Relaxed surfaces of GaN (P63mc)

Miller indices refer to the conventional cell with roughly a = 3.2 Å, c = 10.4 Å. A slab's termination, or an adsorbate's site, needn't be the most stable one. Unless it was free, the lattice is the bulk crystal's, which may come from another functional.

A (11-20) slab (28 Ga and 28 N atoms), relaxed in r2SCAN:
56
Lattice="5.5107 0 0 0 10.377 0 0 0 23.4847" pbc="T T F"
N 2.758 1.93 6.932
N 2.752 7.118 6.932
N 4.612 4.501 6.975
N 0.898 9.689 6.975
Ga 2.554 0.116 7.147
Ga 2.957 5.305 7.147
Ga 4.415 2.69 7.198
Ga 1.096 7.879 7.198
Ga 1.838 2.59 8.508
N 1.856 4.528 8.54
Ga 0.032 5.165 8.512
Ga 3.673 7.779 8.508
N 3.655 9.717 8.54
Ga 5.478 10.354 8.512
N 0.018 1.924 8.555
N 5.492 7.112 8.555
N 2.756 1.941 10.144
N 4.616 4.534 10.148
N 2.755 7.129 10.144
N 0.895 9.722 10.148
Ga 4.597 2.585 10.167
Ga 2.777 5.176 10.16
Ga 0.913 7.773 10.167
Ga 2.734 10.365 10.16
N 0.009 1.933 11.742
Ga 1.848 2.581 11.742
N 1.85 4.532 11.742
Ga 0.009 5.169 11.742
N 5.501 7.121 11.742
Ga 3.663 7.769 11.742
N 3.661 9.72 11.742
Ga 5.501 10.358 11.742
N 2.756 1.941 13.341
Ga 4.597 2.585 13.318
N 4.616 4.534 13.337
Ga 2.777 5.176 13.325
N 2.755 7.129 13.341
Ga 0.913 7.773 13.318
N 0.895 9.722 13.337
Ga 2.734 10.365 13.325
N 0.018 1.924 14.93
N 1.856 4.528 14.945
N 5.492 7.112 14.93
N 3.655 9.717 14.945
Ga 1.838 2.59 14.977
Ga 0.032 5.165 14.973
Ga 3.673 7.779 14.977
Ga 5.478 10.354 14.973
Ga 2.554 0.116 16.338
Ga 4.415 2.69 16.287
Ga 2.957 5.305 16.338
Ga 1.096 7.879 16.287
N 4.612 4.501 16.509
N 0.898 9.689 16.509
N 2.758 1.93 16.552
N 2.752 7.118 16.552

A (10-10) slab (16 Ga and 16 N atoms), relaxed in r2SCAN:
32
Lattice="3.1816 0 0 0 10.377 0 0 0 24.0429" pbc="T T F"
N 0 9.722 6.947
Ga 0 7.965 7.229
Ga 1.591 0.137 7.61
N 1.591 7.044 7.776
N 1.591 1.989 7.903
Ga 1.591 5.205 8.171
Ga 0 2.484 8.72
N 0 4.508 8.831
N 1.591 9.72 9.678
Ga 1.591 7.834 9.797
Ga 0 10.372 10.549
N 0 7.097 10.614
N 0 1.936 10.669
Ga 0 5.155 10.747
Ga 1.591 2.56 11.537
N 1.591 4.516 11.599
N 0 9.704 12.444
Ga 0 7.749 12.506
Ga 1.591 10.343 13.296
N 1.591 1.909 13.428
N 1.591 7.124 13.374
Ga 1.591 5.184 13.494
Ga 0 2.645 14.245
N 0 4.532 14.365
N 1.591 9.697 15.212
Ga 1.591 7.672 15.322
Ga 0 0.017 15.872
N 0 7.177 16.14
N 0 1.856 16.267
Ga 0 5.326 16.433
Ga 1.591 2.776 16.813
N 1.591 4.533 17.096

A (21-30) slab (40 Ga and 40 N atoms), relaxed in r2SCAN:
80
Lattice="8.4177 0 0 0 10.377 0 0 0 24.007" pbc="T T F"
N 0.604 9.688 6.948
Ga 0.764 7.906 7.216
N 2.439 1.932 7.278
N 2.421 7.112 7.287
Ga 2.182 0.123 7.449
Ga 2.604 5.307 7.531
N 4.247 4.494 7.694
Ga 4.001 2.678 7.882
N 5.992 9.71 8.006
Ga 7.723 0.096 8.132
N 7.82 1.963 8.342
N 7.785 7.061 8.257
Ga 6.087 7.927 8.26
Ga 1.154 2.546 8.604
Ga 7.922 5.217 8.611
N 1.235 4.518 8.663
Ga 3.029 7.79 9.004
N 3.006 9.72 9.031
Ga 4.814 10.367 9.329
N 4.841 1.93 9.427
Ga 4.849 5.151 9.384
N 4.812 7.1 9.391
Ga 6.671 2.539 9.687
N 6.636 4.514 9.764
Ga 0.034 7.819 10.141
N 8.406 9.723 10.051
N 1.819 1.949 10.435
N 1.817 7.115 10.427
Ga 1.773 10.375 10.423
Ga 1.852 5.163 10.484
Ga 3.612 2.577 10.811
N 3.645 4.529 10.812
N 5.394 9.716 11.118
Ga 5.391 7.774 11.162
Ga 7.208 10.36 11.43
N 7.22 1.933 11.487
Ga 7.223 5.165 11.532
N 7.208 7.115 11.453
Ga 0.606 2.571 11.813
N 0.615 4.529 11.835
Ga 2.4 7.76 12.194
N 2.391 9.718 12.172
N 4.204 7.121 12.52
Ga 4.201 10.353 12.475
N 4.216 1.926 12.554
Ga 4.216 5.171 12.577
Ga 6.033 2.585 12.845
N 6.03 4.528 12.889
Ga 7.812 7.765 13.196
N 7.779 9.717 13.195
Ga 1.154 10.352 13.523
N 1.189 1.927 13.58
Ga 1.234 5.187 13.584
N 1.188 7.138 13.572
Ga 2.973 2.63 13.866
N 3.018 4.535 13.956
N 4.788 9.703 14.243
Ga 4.753 7.727 14.32
N 6.612 1.912 14.616
N 6.583 7.119 14.58
Ga 6.575 10.34 14.623
Ga 6.61 5.179 14.678
Ga 8.395 2.601 15.003
N 0 4.531 14.976
N 1.771 9.707 15.344
Ga 3.502 0.029 15.396
Ga 1.852 7.735 15.403
Ga 5.337 2.738 15.747
N 3.604 7.152 15.665
N 3.639 1.872 15.75
Ga 3.701 5.285 15.875
N 5.432 4.521 16.001
Ga 7.423 7.866 16.125
N 7.177 9.682 16.313
Ga 0.402 0.118 16.476
Ga 0.824 5.312 16.558
N 0.586 1.924 16.72
N 0.567 7.121 16.729
Ga 2.242 2.717 16.791
N 2.403 4.5 17.059

A (20-21) slab (32 Ga and 32 N atoms), relaxed in r2SCAN with the first 24 atoms held:
64
Lattice="3.1816 0 0 1.5908 20.9361 0 0 0 24.8944" pbc="T T F"
N 3.182 6.351 10.527
Ga 1.591 1.727 10.839
Ga 3.182 9.56 10.953
N 1.591 3.66 11.096
Ga 1.591 17.399 11.067
N 3.182 11.494 11.21
N 1.591 19.332 11.324
Ga 3.182 14.704 11.636
N 3.182 16.638 11.892
Ga 1.591 12.014 12.205
Ga 3.182 19.847 12.319
Ga 3.182 6.75 12.433
N 1.591 13.947 12.462
N 1.591 0.845 12.575
N 3.182 8.682 12.689
Ga 1.591 4.054 13.001
N 1.591 5.988 13.258
Ga 3.182 1.365 13.571
Ga 1.591 9.198 13.684
N 3.182 3.297 13.827
Ga 3.182 17.037 13.798
N 1.591 11.132 13.941
N 3.182 18.969 14.055
Ga 1.591 14.341 14.367
N 1.591 2.572 7.081
Ga 3.182 7.531 7.222
N 3.182 9.327 7.278
Ga 1.591 4.567 7.645
N 1.591 6.555 7.619
Ga 3.182 2.213 8.025
Ga 1.591 10.019 8.024
N 3.182 4.162 8.539
N 1.591 11.881 8.479
Ga 3.182 17.861 8.578
N 3.182 19.64 8.655
N 1.591 16.872 9.004
Ga 1.591 14.963 9.076
Ga 3.182 12.222 9.361
Ga 1.591 20.265 9.491
Ga 1.591 7.13 9.717
N 3.182 14.26 9.711
N 3.182 1.232 9.785
N 1.591 9.038 9.975
Ga 3.182 4.435 10.38
N 1.591 16.255 14.522
Ga 3.182 11.739 14.874
Ga 1.591 19.451 15.111
Ga 1.591 6.26 15.22
N 3.182 13.628 15.233
N 3.182 0.422 15.362
N 1.591 8.322 15.464
Ga 3.182 3.805 15.937
N 3.182 5.703 15.99
Ga 1.591 1.255 16.054
Ga 3.182 8.877 16.222
Ga 1.591 16.535 16.4
N 1.591 2.965 16.546
N 3.182 10.709 16.782
N 1.591 18.487 16.827
Ga 3.182 14.101 17.345
N 3.182 16.046 17.32
Ga 1.591 11.546 17.431
N 1.591 13.271 17.923
Ga 3.182 18.107 17.893
